Relaxed structures: Ag3Sn on amorphous ZrO2

The learned potential PET-MAD made the oxide and the electrode by melting and quenching. DFT then relaxed the atoms toward forces of 0.1 eV/Å.

A periodic stack of oxide and electrode (Ag47O84Sn15Zr42), relaxed in r2SCAN:
188
Lattice="10.5 0 0 0 10.5 0 0 0 26.9204" pbc="T T T"
Zr 6.08 8.412 0.171
Zr 7.402 1.777 0.387
Zr 3.521 10.483 0.433
Zr 3.171 3.364 0.7
O 6.505 10.45 0.833
O 10.342 5.257 0.896
O 6.801 3.713 0.988
O 5.365 6.607 1.149
Zr 9.34 6.858 1.206
O 1.302 2.639 1.266
O 9.184 2.708 1.386
O 4.327 8.88 1.357
O 1.728 10.256 1.401
O 7.572 8.249 1.651
O 4.081 1.59 1.779
O 1.768 7.496 1.806
O 9.804 0.043 1.937
O 3.45 4.832 2.053
Zr 3.647 7.16 2.338
O 8.135 5.659 2.512
Zr 7.838 10 2.54
O 7.199 1.593 2.586
Zr 0.256 1.9 2.789
Zr 7.702 3.653 2.868
Zr 1.01 8.927 3.032
O 9.742 7.732 3.129
Zr 5.163 1.269 3.588
O 2.971 8.684 3.726
O 6.094 9.982 3.716
O 5.624 3.353 3.784
O 1.879 2.93 3.937
O 9.491 3.094 3.898
Zr 3.354 4.422 4.042
O 0.822 0.357 4.054
O 4.597 6.291 4.091
O 2.012 5.864 4.284
Zr 8.386 6.619 4.297
O 8.636 10.071 4.466
O 3.577 0.752 4.826
O 7.642 4.622 4.78
O 7.034 7.712 5.277
O 0.816 8.52 5.3
O 6.217 1.391 5.537
O 9.734 5.969 5.589
Zr 2.989 9.36 5.636
O 3.845 3.35 5.723
Zr 6.898 9.963 5.715
Zr 2.172 2.041 5.79
Zr 6.168 3.507 5.88
Zr 9.571 3.762 5.851
Zr 5.116 6.997 5.88
Zr 10.226 10.326 5.877
Zr 1.25 6.332 6.005
O 10.494 1.889 6.082
O 5.005 9.116 6.201
O 1.039 4.338 6.393
O 3.103 7.325 6.352
O 1.764 0.116 6.625
O 5.599 5.27 6.665
O 7.947 3.25 6.887
O 8.513 10.067 6.961
Sn 2.615 2.194 8.948
Ag 7.856 0.429 9.11
Ag 10.284 2.413 9.235
Sn 6.556 6.1 9.176
Sn 0.908 7.453 9.233
Ag 7.534 3.292 9.261
Ag 5.083 1.096 9.386
Ag 4.689 3.992 9.407
Ag 1.786 4.792 9.351
Ag 9.475 5.326 9.487
Ag 3.695 7.021 9.454
Ag 8.624 8.019 9.52
Ag 0.014 10.058 9.492
Sn 5.773 8.957 9.729
Ag 2.852 9.8 9.831
Ag 8.637 1.805 11.419
Ag 1.162 1.141 11.452
Ag 5.883 2.617 11.642
Ag 2.97 3.361 11.696
Ag 0.117 3.922 11.777
Ag 7.849 4.808 11.821
Sn 5.003 5.486 11.802
Ag 2.116 6.127 11.831
Ag 7.077 7.636 11.859
Ag 9.901 6.755 11.955
Ag 9.243 9.629 12.048
Ag 4.283 8.333 12.13
Ag 3.889 0.677 12.153
Sn 1.431 8.822 12.294
Sn 6.569 10.462 12.648
Sn 9.916 1.957 13.885
Ag 7.3 3.104 14.106
Ag 4.574 3.686 14.095
Sn 2.253 1.701 14.174
Ag 1.696 4.495 14.234
Ag 6.463 5.883 14.169
Ag 8.596 7.903 14.223
Ag 3.675 6.63 14.334
Ag 9.393 5.04 14.366
Ag 2.943 9.3 14.626
Ag 0.786 7.147 14.682
Ag 5.798 8.678 14.785
Ag 4.897 0.874 14.96
Ag 0.122 9.953 14.971
Ag 7.69 0.446 15.232
Ag 8.906 2.889 16.447
Ag 3.217 3.113 16.455
Ag 6.041 2.748 16.638
Sn 7.521 6.744 16.565
Sn 4.992 5.323 16.704
Ag 2.494 0.477 16.812
Sn 2.102 5.748 16.909
Ag 4.029 8.037 17.01
Ag 8.963 8.932 17.007
Ag 9.939 5.654 17.161
Ag 1.175 8.47 17.178
Ag 10.257 0.664 17.637
Ag 7.405 0.744 17.968
Sn 0.804 3.186 17.975
Sn 7.571 4.496 18.378
Ag 6.517 8.577 18.373
Sn 4.559 10.422 18.445
O 0.426 3.518 20.128
O 1.999 6.487 20.08
O 7.94 2.237 20.448
O 4.714 3.782 20.384
O 3.521 9.528 20.396
O 9.405 6.681 20.562
O 7.249 8.745 20.707
Zr 0.4 5.478 20.805
Zr 7.437 0.165 21.042
O 9.566 0.305 21.113
Zr 3.101 7.674 21.194
O 5.637 1.115 21.275
Zr 6.409 3.461 21.262
Zr 9.689 2.508 21.476
O 2.679 2.084 21.573
Zr 3.782 0.464 21.841
Zr 7.957 7.182 21.819
Zr 3.339 3.975 21.855
O 4.189 6.138 21.939
O 6.936 5.314 22.083
O 9.624 4.403 22.172
O 1.534 8.26 22.326
O 1.663 5.141 22.442
Zr 0.092 9.863 22.572
O 9.246 8.425 22.824
O 5.065 3.672 22.913
O 7.949 2.665 22.992
O 4.062 9.001 22.962
O 7.422 0.072 23.136
O 6.293 7.844 23.075
O 10.39 1.58 23.212
O 1.988 10.488 23.231
Zr 5.43 6.152 23.641
O 4.432 0.987 23.764
O 8.393 6.425 23.851
O 2.805 3.405 23.992
Zr 8.494 4.429 23.975
Zr 5.798 9.622 24.097
Zr 2.48 8.519 24.322
O 3.345 6.645 24.389
Zr 8.636 1.198 24.492
Zr 2.04 1.562 24.505
Zr 1.697 5.365 24.537
O 9.997 9.936 24.607
O 0.846 7.31 24.737
Zr 5.016 2.768 24.771
O 6.498 4.558 24.759
O 10.327 4.677 24.885
Zr 9.104 7.951 24.954
O 6.516 1.569 25.4
O 7.336 8.964 25.38
O 5.619 6.922 25.544
O 8.645 3.021 25.625
O 0.582 1.704 25.825
O 4.657 9.489 25.776
O 2.059 9.952 25.801
O 3.459 1.764 26.092
O 4.628 4.054 26.349
O 1.925 4.325 26.319
O 8.799 0.603 26.471
O 8.058 6.465 26.56
Zr 10.421 3.603 26.765
Zr 6.262 5.347 26.757
Zr 0.168 10.308 26.832
O 9.977 8.404 26.859

A periodic stack of oxide and electrode (Ag47O84Sn15Zr42), relaxed in r2SCAN:
188
Lattice="10.5 0 0 0 10.5 0 0 0 27.1005" pbc="T T T"
Zr 8.426 9.263 0.012
O 9.249 4.123 0.093
Zr 6.756 6.155 0.056
Zr 8.066 2.382 0.236
O 4.152 3.069 0.171
Zr 1.844 5.444 0.171
Zr 3.933 8.368 0.179
O 0.746 0.873 0.51
O 6.181 1.608 0.83
Zr 2.265 2.231 0.765
O 4.993 6.604 0.799
O 8.656 0.577 0.933
O 6.918 4.224 1.123
O 2.581 7.084 1.348
O 6.866 8.899 1.3
O 8.269 6.562 1.417
O 0.305 6.031 1.568
O 2.023 4.045 1.672
O 9.632 8.947 1.821
O 3.686 1.118 1.922
Zr 5.252 3.381 1.855
Zr 5.623 0.023 2.126
Zr 9.204 4.826 2.092
Zr 10.184 0.566 2.295
O 4.313 8.878 2.288
O 9.008 2.602 2.35
Zr 0.866 7.742 2.549
O 1.302 1.866 2.886
Zr 4.255 6.832 2.945
Zr 7.873 8.066 2.908
O 1.298 9.753 2.91
O 4.122 4.737 2.951
O 6.33 6.721 3.149
O 5.79 2.096 3.272
O 7.195 10.054 3.429
Zr 2.749 0.516 3.663
O 10.471 4.233 3.71
Zr 2.024 3.885 3.805
O 7.891 4.599 3.902
O 2.309 7.234 3.934
O 9.791 7.318 3.879
O 9.568 0.723 4.328
O 3.274 2.416 4.442
Zr 8.957 2.871 4.448
O 4.603 0.007 4.53
Zr 6.618 5.875 5.045
O 4.654 6.722 5.01
O 7.556 8.068 4.979
Zr 5.224 2.412 5.256
Zr 7.564 10.232 5.41
O 7.339 1.793 5.452
O 2.333 4.857 5.472
O 2.052 0.132 5.657
O 5.696 4.247 5.773
O 10.361 2.584 5.928
Zr 2.736 6.769 5.9
Zr 9.406 7.468 5.883
Zr 0.217 0.636 6.115
O 9.337 9.546 6.311
O 8.153 6.018 6.405
O 0.795 7.254 6.49
Zr 4.257 10.054 6.499
O 6.236 9.808 6.814
O 4.485 1.522 6.886
O 3.437 8.335 6.99
Ag 0.088 3.845 7.996
Sn 5.495 4.275 8.391
Sn 0.484 6.516 8.668
Ag 8.189 5.552 8.828
Ag 2.823 5.063 8.851
Sn 10.064 1.104 9.043
Ag 7.562 2.576 9.065
Ag 6.948 10.275 9.126
Ag 4.57 1.615 9.343
Ag 5.025 6.888 9.309
Ag 2.081 10.343 9.397
Ag 1.772 2.536 10.127
Ag 10.007 8.721 10.196
Sn 4.5 9.415 10.415
Ag 2.275 7.67 10.498
Ag 9.683 3.536 10.666
Ag 7.046 7.967 10.89
Ag 6.607 5.175 11.119
Sn 3.939 3.865 11.243
Ag 8.52 0.605 11.289
Ag 6.256 2.241 11.584
Ag 1.473 5.209 11.573
Ag 9.28 6.23 11.58
Ag 0.824 0.016 12.042
Ag 3.551 1.233 12.192
Ag 3.999 6.433 12.611
Ag 6.075 10.099 12.695
Ag 1.085 2.721 12.892
Sn 8.785 8.795 12.981
Ag 3.227 9.092 13.008
Sn 8.433 3.737 13.088
Ag 0.89 7.538 13.14
Ag 5.421 4.182 13.585
Ag 7.176 6.45 13.658
Ag 9.403 1.027 14.037
Ag 6.714 1.847 14.373
Ag 1.964 5.233 14.351
Ag 1.571 0.638 14.743
Ag 4.435 0.326 14.946
Sn 5.119 7.995 14.916
Ag 9.757 6.256 15.199
Sn 3.335 2.922 15.297
Ag 10.394 3.458 15.294
Ag 7.212 9.814 15.383
Ag 9.933 9.141 15.451
Ag 7.55 4.299 15.674
Sn 2.172 8.464 15.784
Ag 4.577 5.349 15.93
Ag 7.354 7.134 16.579
Ag 8.612 1.68 16.736
Ag 5.812 2.045 17.104
Sn 1.7 5.455 17.173
Ag 3.023 0.987 17.306
Ag 5.407 9.805 17.607
Ag 0.818 2.739 17.83
Ag 10.246 7.707 17.818
Sn 0.521 10.454 17.819
Sn 4.175 7.26 17.889
Sn 9.302 5.116 17.984
Ag 8.209 9.625 18.01
Ag 3.631 3.609 18.219
Sn 6.412 4.646 18.195
Zr 6.481 1.329 19.981
O 8.029 0.083 20.13
O 7.808 2.785 20.205
O 3.084 4.689 20.464
O 5.342 6.595 20.485
O 5.08 2.57 20.965
Zr 4.958 4.701 21.052
O 1.478 7.164 21.102
O 7.782 8.069 21.111
O 0.419 3.115 21.218
O 0.439 10.126 21.231
O 5.494 10.392 21.189
Zr 1.325 5.195 21.328
O 9.637 5.323 21.442
Zr 5.672 8.293 21.396
Zr 8.89 3.348 21.719
Zr 8.978 9.776 21.689
O 2.839 0.136 21.976
O 7.085 4.805 22.157
Zr 1.789 8.827 22.201
Zr 1.102 1.444 22.334
Zr 8.303 6.529 22.384
O 3.843 8.102 22.394
O 9.351 1.329 22.488
Zr 4.498 1.264 22.581
O 2.841 2.513 22.693
O 9.851 8.085 22.799
O 6.612 2.022 22.964
O 4.637 5.029 23.099
O 2.019 5.229 23.188
O 6.363 7.538 23.193
O 7.73 9.896 23.331
O 8.509 3.462 23.836
O 0.996 10.455 23.839
O 0.735 2.948 23.987
Zr 6.318 3.918 24.004
Zr 3.674 6.709 23.962
O 1.843 7.747 24.011
Zr 8.056 1.288 24.207
O 9.156 5.944 24.173
O 5.062 0.141 24.316
Zr 2.65 3.66 24.448
O 4.55 2.782 24.47
Zr 10.453 7.438 24.673
Zr 6.306 8.995 24.676
Zr 9.985 4.006 25.225
O 4.635 7.881 25.349
O 6.532 5.19 25.472
O 6.805 2.471 25.604
O 3.146 5.505 25.59
O 9.37 1.962 25.744
O 7.394 10.439 25.782
Zr 1.241 10.459 25.812
O 0.428 5.897 25.91
O 10.056 9.023 25.873
O 2.824 1.262 25.981
O 7.43 7.8 25.995
Zr 4.992 1.421 26.103
O 1.49 3.574 26.307
O 2.194 8.94 26.547
O 4.91 10.094 27.096

A periodic stack of oxide and electrode (Ag47O84Sn15Zr42), relaxed in r2SCAN:
188
Lattice="10.5 0 0 0 10.5 0 0 0 27.1968" pbc="T T T"
Zr 7.286 5.421 0.319
O 2.875 0.134 0.352
Zr 4.181 7.126 0.396
Zr 9.13 8.867 0.451
O 5.184 8.994 0.472
Zr 10.207 3.809 0.579
O 8.818 2.105 0.693
O 1.423 2.48 0.801
O 2.321 8.006 1
Zr 6.703 1.874 1.149
O 0.326 10.246 1.215
O 1.145 4.932 1.294
O 7.66 7.711 1.271
O 5.676 6.114 1.46
O 6.552 3.824 1.611
O 10.2 7.649 1.631
O 3.544 3.668 1.749
O 8.142 10.156 1.785
O 8.724 5.152 1.899
Zr 2.323 9.662 2.136
O 5.475 0.726 2.198
Zr 6.295 9.216 2.332
Zr 1.424 6.556 2.358
Zr 9.712 1.012 2.542
O 3.58 6.595 2.543
O 10.187 3.037 2.702
Zr 4.828 4.818 2.791
Zr 1.932 3.045 2.956
O 7.802 1.824 3.139
Zr 8.696 7.03 3.071
O 1.519 0.896 3.209
O 4.171 9.307 3.186
Zr 8.132 3.841 3.441
O 6.69 7.751 3.667
O 1.739 8.392 3.729
O 2.074 4.876 3.794
O 0.049 6.402 3.822
O 3.813 2.63 4.019
O 6.182 3.91 4.031
Zr 4.667 0.81 4.295
O 6.589 10.231 4.292
O 9.719 0.656 4.516
O 8.168 5.601 4.486
Zr 3.78 7.516 4.55
O 4.565 5.629 4.718
O 9.043 8.315 4.655
O 1.211 2.821 5.12
Zr 7.786 1.178 5.283
O 3.119 0.248 5.396
Zr 1.218 0.753 5.386
O 8.47 3.161 5.415
Zr 0.394 7.714 5.431
O 5.798 1.816 5.696
Zr 7.127 8.504 5.651
Zr 5.09 3.817 5.782
Zr 1.625 4.733 5.761
O 2.28 6.822 5.754
O 5.056 8.337 5.848
O 0.681 9.508 6.294
O 10.423 5.774 6.413
Zr 8.305 5.132 6.462
O 7.831 10.173 6.607
O 3.268 4.093 6.72
O 6.441 4.565 6.932
O 7.772 7.029 6.861
Ag 4.56 8.554 8
Ag 9.55 9.495 8.198
Sn 0.983 1.858 8.677
Ag 1.63 8.543 8.72
Sn 3.442 3.519 8.929
Ag 9.896 6.7 8.936
Sn 9.065 3.532 9.068
Ag 6.716 10.146 9.099
Sn 6.359 2.51 9.321
Ag 6.719 7.244 9.266
Ag 3.895 0.743 9.367
Ag 3.267 6.264 9.525
Ag 1.076 4.559 10.023
Ag 9.134 0.958 10.171
Sn 4.03 8.735 10.62
Ag 8.758 8.665 10.748
Ag 5.502 4.951 10.894
Ag 1.551 10.413 10.885
Sn 8.303 5.818 11.189
Ag 0.909 7.433 11.22
Ag 6.938 0.452 11.843
Ag 4.755 2.275 11.782
Ag 0.44 2.382 11.786
Ag 7.641 3.194 12.015
Ag 3.431 6.638 12.338
Ag 6.245 7.468 12.339
Sn 2.655 3.93 12.63
Ag 0.03 5.118 12.664
Sn 9.838 10.372 12.732
Ag 4.648 9.833 13.061
Ag 9.365 7.577 13.37
Ag 1.716 8.834 13.549
Ag 2.61 1.262 13.65
Ag 5.264 4.852 13.779
Ag 7.223 9.472 14.221
Ag 5.744 1.706 14.305
Ag 8.579 1.728 14.415
Ag 0.615 3.112 14.686
Ag 1.95 5.887 14.66
Ag 4.298 7.45 14.903
Ag 7.119 6.719 14.994
Ag 0.275 0.218 15.354
Ag 9.736 5.586 15.433
Ag 3.508 3.388 15.475
Sn 7.292 3.88 15.618
Sn 3.61 10.062 15.662
Ag 9.126 8.395 16.026
Ag 1.564 8.2 16.264
Ag 5.188 5.461 16.815
Ag 6.022 8.775 16.769
Ag 7.855 0.333 17.106
Ag 5.125 1.282 17.101
Ag 2.03 1.529 17.08
Ag 1.253 4.435 17.211
Sn 9.74 2.515 17.276
Ag 7.889 5.786 17.716
Ag 0.075 10.017 18.02
Ag 0.027 6.849 18.134
Sn 2.978 6.581 18.223
Sn 3.738 3.477 18.261
Sn 6.875 2.9 18.44
Sn 8.172 8.399 18.639
O 0.954 9.883 20.186
O 8.687 4.984 20.296
O 3.119 7.36 20.324
O 1.568 3.828 20.615
Zr 6.782 5.029 20.743
O 5.24 9.189 20.989
O 4.644 5.155 21.119
O 8.657 0.056 21.223
Zr 1.453 8.163 21.166
Zr 10.359 4.568 21.268
O 0.356 6.543 21.307
O 6.63 6.955 21.308
O 9.596 2.469 21.416
Zr 3.372 3.57 21.357
Zr 0.134 0.585 21.568
Zr 7.214 9.065 21.558
O 4.159 1.776 21.673
Zr 4.562 7.245 21.835
Zr 7.912 1.802 22.337
O 6.918 3.729 22.252
O 3.015 9.179 22.347
Zr 4.558 0.019 22.48
O 6.531 0.334 22.489
O 1.421 1.666 22.7
O 0.458 9.335 22.684
O 2.864 6.881 23.148
O 2.835 4.08 23.244
O 8.277 8.467 23.231
O 10.323 4.367 23.335
O 5.614 8.45 23.33
O 5.374 5.911 23.686
O 9.202 0.836 23.786
Zr 1.294 3.026 24.108
O 7.167 2.28 24.218
O 8.043 5.671 24.22
Zr 2.489 8.688 24.291
Zr 6.471 4.196 24.402
Zr 6.91 7.361 24.448
Zr 9.764 9.32 24.4
O 0.532 7.588 24.649
O 4.075 10.291 24.624
Zr 3.476 5.593 24.675
Zr 10.146 5.809 24.832
O 4.62 3.894 25.187
O 1.25 10.033 25.161
O 1.466 4.876 25.315
O 2.404 2.088 25.585
O 3.543 7.604 25.6
Zr 8.402 1.693 25.691
O 10.329 2.584 25.82
O 8.572 8.118 25.764
O 6.196 6.513 26.192
O 9.524 10.476 26.23
O 7.348 3.72 26.267
Zr 4.681 0.154 26.513
O 6.804 0.652 26.593
O 9.415 5.35 26.646
Zr 1.031 0.843 26.666
O 3.534 5.39 26.846
Zr 3.339 3.357 26.934
O 4.844 2.073 27.181
